Relaxed structures: Cmc21 Bi2GeO5(100) on C2/m As2Te3(001)

3 cells of Bi2GeO5(100) on 3 of As2Te3(001), with [011] along [1-10]; the film is strained by +2.0% and −1.6% in the plane and −0.1% along its normal. The learned potential PET-MAD placed the film on the substrate, for up to three pairs of terminations. DFT then relaxed up to 6 Å on each side of the interface, with the rest of the substrate held and the rest of the film rigid, and the same atoms of each slab alone.

The interface (36 As, 36 Bi, 18 Ge, 90 O and 54 Te atoms), relaxed in r2SCAN+rVV10:
234
Lattice="2.0108 7.3267 0 -12.0649 0 0 0 0 67.2" pbc="T T F"
As -10.04 6.978 6.889
As -6.018 6.978 6.889
As -1.996 6.978 6.889
Te -8.04 2.103 7.736
Te -4.019 2.103 7.736
Te 0.003 2.103 7.736
Te -8.029 5.908 8.327
Te -4.007 5.908 8.327
Te 0.014 5.908 8.327
As -10.057 1.299 9.706
As -6.036 1.299 9.706
As -2.014 1.299 9.706
Te -10.053 3.805 10.802
Te -6.032 3.805 10.802
Te -2.01 3.805 10.802
Te -8.045 0.297 11.458
Te -4.023 0.297 11.458
Te -0.002 0.297 11.458
As -8.043 2.824 12.554
As -4.022 2.824 12.554
As 0 2.824 12.554
Te -8.043 5.442 14.014
Te -4.022 5.442 14.014
Te 0 5.442 14.014
Te -10.054 1.92 14.486
Te -6.032 1.92 14.486
Te -2.011 1.92 14.486
As -10.054 4.353 15.512
As -6.032 4.353 15.512
As -2.011 4.353 15.512
As -8.043 0.545 16.766
As -4.022 0.545 16.766
As 0 0.545 16.766
Te -8.043 2.978 17.792
Te -4.022 2.978 17.792
Te 0 2.978 17.792
Te -8.043 6.782 18.264
Te -4.022 6.782 18.264
Te 0 6.782 18.264
As -10.054 2.074 19.724
As -6.032 2.074 19.724
As -2.011 2.074 19.724
Te -10.054 4.606 20.809
Te -6.032 4.606 20.809
Te -2.011 4.606 20.809
Te -8.043 1.101 21.459
Te -4.022 1.101 21.459
Te 0 1.101 21.459
As -8.043 3.634 22.544
As -4.022 3.634 22.544
As 0 3.634 22.544
Te -8.043 6.252 24.004
Te -4.022 6.252 24.004
Te 0 6.252 24.004
Te -10.054 2.729 24.475
Te -6.032 2.729 24.475
Te -2.011 2.729 24.475
As -10.054 5.162 25.502
As -6.032 5.162 25.502
As -2.011 5.162 25.502
As -8.043 1.354 26.756
As -4.022 1.354 26.756
As 0 1.354 26.756
Te -8.043 3.788 27.782
Te -4.022 3.788 27.782
Te 0 3.788 27.782
Te -10.054 0.265 28.254
Te -6.032 0.265 28.254
Te -2.011 0.265 28.254
As -10.054 2.883 29.713
As -6.032 2.883 29.713
As -2.011 2.883 29.713
Te -6.049 5.406 30.791
Te -1.97 5.385 30.848
Te -10.055 5.397 30.861
Te -8.036 1.908 31.423
Te -3.999 1.865 31.401
Te 0.017 1.872 31.46
As -8.073 4.43 32.524
As -3.865 4.357 32.524
As 0.019 4.342 32.622
Te -3.975 7.005 33.914
Te -7.955 7.096 33.877
Te -0.055 7.049 33.98
Te -6.006 3.478 34.426
Te -2.02 3.475 34.444
Te -10.009 3.634 34.623
As -5.998 5.985 35.349
As -2.019 5.912 35.405
As -10.006 6.124 35.462
O -5.332 1.237 37.284
Bi -6.33 3.064 37.416
O -1.371 3.346 37.409
O -7.982 0.401 37.488
O -8.105 5.548 37.512
O 0.916 5.245 37.593
O -4.446 3.81 37.887
Bi -3.079 2.21 38.159
Bi -9.752 0.011 38.515
Bi -9.566 4.348 38.565
Bi -0.9 4.869 38.642
Bi -4.235 7.203 38.632
O -6.957 1.614 39.702
O -4.173 0.842 39.759
O 0.574 3.696 39.868
O -9.549 6.04 39.916
O -6.433 6.263 39.886
O -2.466 3.397 39.958
O -9.611 1.796 40.86
O -0.318 1.203 40.963
O -7.824 3.899 40.963
O -0.192 6.456 41.039
Ge -7.851 2.107 41.097
Ge -11.236 2.534 41.142
O -3.001 5.996 41.125
O -5.043 4.067 41.155
Ge -3.281 4.239 41.233
Ge -6.506 5.082 41.162
Ge 1.555 6.772 41.17
Ge -1.773 7.312 41.186
O -3.914 0.742 42.738
O -7.368 1.522 42.653
O 0.732 3.197 42.738
O -2.728 3.786 42.816
O -6.662 5.751 42.755
O -10.022 6.301 42.768
Bi -10.11 0.228 43.806
Bi -1.895 1.708 43.771
Bi -5.418 2.67 43.806
Bi -9.268 4.15 43.771
Bi -0.726 5.112 43.806
Bi -4.576 6.592 43.771
O -5.855 0.955 45.076
O 0.18 0.956 45.069
O -9.6 2.273 45.085
O -3.567 2.272 45.059
O -7.193 3.398 45.069
O -1.163 3.397 45.076
O -4.908 4.715 45.085
O 1.125 4.714 45.059
O -8.536 5.84 45.076
O -2.501 5.84 45.069
O -6.248 7.156 45.059
O -0.216 7.158 45.085
Bi -4.076 0.228 46.338
Bi 0.616 2.67 46.338
Bi -6.757 5.112 46.338
Bi -7.922 1.71 46.37
Bi -3.23 4.152 46.37
Bi 1.462 6.594 46.37
O -9.98 0.934 47.471
O -1.21 1.367 47.47
O -5.288 3.376 47.471
O -8.584 3.809 47.47
O -0.596 5.818 47.471
O -3.892 6.251 47.47
Ge -9.849 0.105 48.987
O -6.417 1.279 48.991
O -3.602 1.634 48.989
Ge -1.833 1.928 48.987
Ge -5.157 2.548 48.987
O -1.725 3.721 48.991
O 1.09 4.076 48.989
Ge -9.206 4.37 48.987
Ge -0.465 4.99 48.987
O -9.098 6.163 48.991
O -6.283 6.518 48.989
Ge -4.514 6.813 48.987
O -9.979 0.939 50.5
O -1.209 1.366 50.503
O -5.288 3.381 50.5
O -8.582 3.809 50.503
O -0.596 5.823 50.5
O -3.89 6.251 50.503
Bi -4.077 0.228 51.637
Bi -7.927 1.708 51.602
Bi 0.615 2.67 51.637
Bi -3.235 4.15 51.602
Bi -6.758 5.112 51.637
Bi 1.457 6.592 51.602
O -5.853 0.956 52.9
O 0.178 0.955 52.907
O -9.599 2.272 52.89
O -3.567 2.273 52.916
O -7.195 3.397 52.907
O -1.161 3.398 52.9
O -4.907 4.714 52.89
O 1.125 4.715 52.916
O -8.534 5.84 52.9
O -2.503 5.84 52.907
O -6.248 7.158 52.916
O -0.216 7.156 52.89
Bi -10.109 0.228 54.169
Bi -1.889 1.71 54.201
Bi -5.417 2.67 54.169
Bi -9.262 4.152 54.201
Bi -0.725 5.112 54.169
Bi -4.571 6.594 54.201
O -3.896 0.627 55.176
O -7.439 1.487 55.181
O 0.796 3.07 55.176
O -2.747 3.929 55.181
O -6.577 5.512 55.176
O -10.12 6.372 55.181
Ge -3.766 0.105 56.827
Ge -7.795 1.895 56.835
Ge -11.139 2.547 56.827
Ge -3.103 4.337 56.835
Ge -6.447 4.989 56.827
Ge 1.589 6.779 56.835
O -0.221 1.219 57.134
O -9.551 1.728 57.138
O -7.594 3.661 57.134
O -4.859 4.17 57.138
O -2.902 6.103 57.134
O -0.168 6.612 57.138
O -6.733 1.06 57.92
O -3.917 1.439 57.92
O -2.041 3.502 57.92
O 0.775 3.881 57.92
O -9.414 5.944 57.92
O -6.598 6.323 57.92
Bi -2.012 1.815 59.428
Bi -5.315 2.427 59.416
Bi -9.385 4.257 59.428
Bi -0.623 4.869 59.416
Bi -4.694 6.7 59.428
Bi -7.996 7.311 59.416
O -8.188 0.493 60.299
O -5.243 0.577 60.297
O -3.496 2.936 60.299
O -0.551 3.019 60.297
O 1.196 5.378 60.299
O -7.924 5.462 60.297

The strained slab of Cmc21 Bi2GeO5(100) alone (36 Bi, 18 Ge and 90 O atoms), relaxed in r2SCAN+rVV10:
144
Lattice="2.0108 7.3267 0 -12.0649 0 0 0 0 38.4" pbc="T T F"
O -5.272 1.226 7.698
O -1.6 3.647 7.71
O -7.853 0.222 7.858
O 1.004 5.188 7.926
Bi -6.442 2.921 8.003
O -7.88 5.34 8.123
O -4.669 3.81 8.52
Bi -3.093 2.368 8.613
Bi -7.617 7.223 8.884
Bi -9.565 4.318 8.994
Bi -0.804 4.996 8.974
Bi -4.137 7.119 8.995
O -6.915 1.739 9.953
O -4.125 0.882 10.191
O 0.551 3.694 10.253
O -9.545 6.046 10.315
O -2.413 3.519 10.367
O -6.279 6.408 10.415
O -9.534 1.892 11.214
O -7.712 3.977 11.316
O -0.238 1.219 11.417
Ge -7.775 2.19 11.431
Ge -11.18 2.574 11.542
O -0.141 6.502 11.51
Ge -3.725 0.047 11.624
Ge -6.402 5.146 11.61
O -2.954 6.068 11.612
Ge 1.615 6.789 11.599
O -4.955 4.115 11.661
Ge -3.194 4.307 11.688
O -7.238 1.549 12.939
O 0.817 3.246 13.137
O -3.848 0.824 13.168
O -2.612 3.822 13.247
O -6.609 5.765 13.217
O -9.932 6.314 13.187
Bi -10.038 0.252 14.23
Bi -1.824 1.732 14.195
Bi -5.346 2.695 14.23
Bi -9.197 4.175 14.195
Bi -0.655 5.137 14.23
Bi -4.505 6.617 14.195
O -5.784 0.98 15.5
O 0.251 0.98 15.493
O -9.528 2.298 15.509
O -3.496 2.296 15.483
O -7.122 3.423 15.493
O -1.092 3.422 15.5
O -4.837 4.74 15.509
O 1.196 4.739 15.483
O -8.465 5.864 15.5
O -2.43 5.865 15.493
O -6.177 7.181 15.483
O -0.145 7.182 15.509
Bi -4.005 0.253 16.762
Bi -7.851 1.734 16.794
Bi 0.687 2.695 16.762
Bi -3.159 4.176 16.794
Bi -6.686 5.137 16.762
Bi 1.533 6.619 16.794
O -9.909 0.958 17.895
O -1.139 1.391 17.894
O -5.217 3.401 17.895
O -8.512 3.834 17.894
O -0.525 5.843 17.895
O -3.821 6.276 17.894
Ge -9.778 0.13 19.411
O -6.346 1.303 19.415
O -3.531 1.659 19.413
Ge -1.762 1.953 19.411
Ge -5.086 2.572 19.411
O -1.654 3.746 19.415
O -10.904 4.101 19.413
Ge -9.135 4.395 19.411
Ge -0.394 5.015 19.411
O -9.027 6.188 19.415
O -6.212 6.543 19.413
Ge -4.443 6.837 19.411
O -9.908 0.964 20.923
O -1.138 1.391 20.927
O -5.216 3.406 20.923
O -8.511 3.833 20.927
O -0.525 5.848 20.923
O -3.819 6.276 20.927
Bi -7.856 1.732 22.026
Bi -3.164 4.175 22.026
Bi 1.528 6.617 22.026
Bi -4.006 0.252 22.061
Bi 0.686 2.695 22.061
Bi -6.687 5.137 22.061
O -5.782 0.98 23.323
O 0.249 0.98 23.331
O -9.528 2.296 23.314
O -3.496 2.298 23.34
O -7.124 3.422 23.331
O -1.09 3.423 23.323
O -4.836 4.739 23.314
O 1.196 4.74 23.34
O -8.463 5.865 23.323
O -2.432 5.864 23.331
O -6.177 7.182 23.34
O -0.144 7.181 23.314
Bi -10.037 0.253 24.593
Bi -1.818 1.734 24.625
Bi -5.346 2.695 24.593
Bi -9.191 4.176 24.625
Bi -0.654 5.137 24.593
Bi -4.5 6.619 24.625
O -3.825 0.652 25.6
O -7.368 1.512 25.605
O -11.198 3.094 25.6
O -2.676 3.954 25.605
O -6.506 5.536 25.6
O -10.049 6.396 25.605
Ge -3.695 0.13 27.251
Ge -7.724 1.919 27.259
Ge -11.068 2.572 27.251
Ge -3.032 4.362 27.259
Ge -6.376 5.014 27.251
Ge 1.66 6.804 27.259
O -0.15 1.244 27.558
O -9.48 1.753 27.562
O -7.523 3.686 27.558
O -4.788 4.195 27.562
O -2.831 6.128 27.558
O -0.096 6.637 27.562
O -6.662 1.085 28.344
O -3.846 1.464 28.344
O -1.97 3.527 28.344
O 0.846 3.906 28.344
O -9.343 5.969 28.344
O -6.527 6.348 28.344
Bi -9.935 0.009 29.84
Bi -5.244 2.451 29.84
Bi -0.552 4.893 29.84
Bi -1.941 1.84 29.852
Bi -9.314 4.282 29.852
Bi -4.622 6.724 29.852
O -8.117 0.518 30.723
O -5.172 0.602 30.721
O -3.425 2.96 30.723
O -0.48 3.044 30.721
O 1.267 5.402 30.723
O -7.853 5.486 30.721
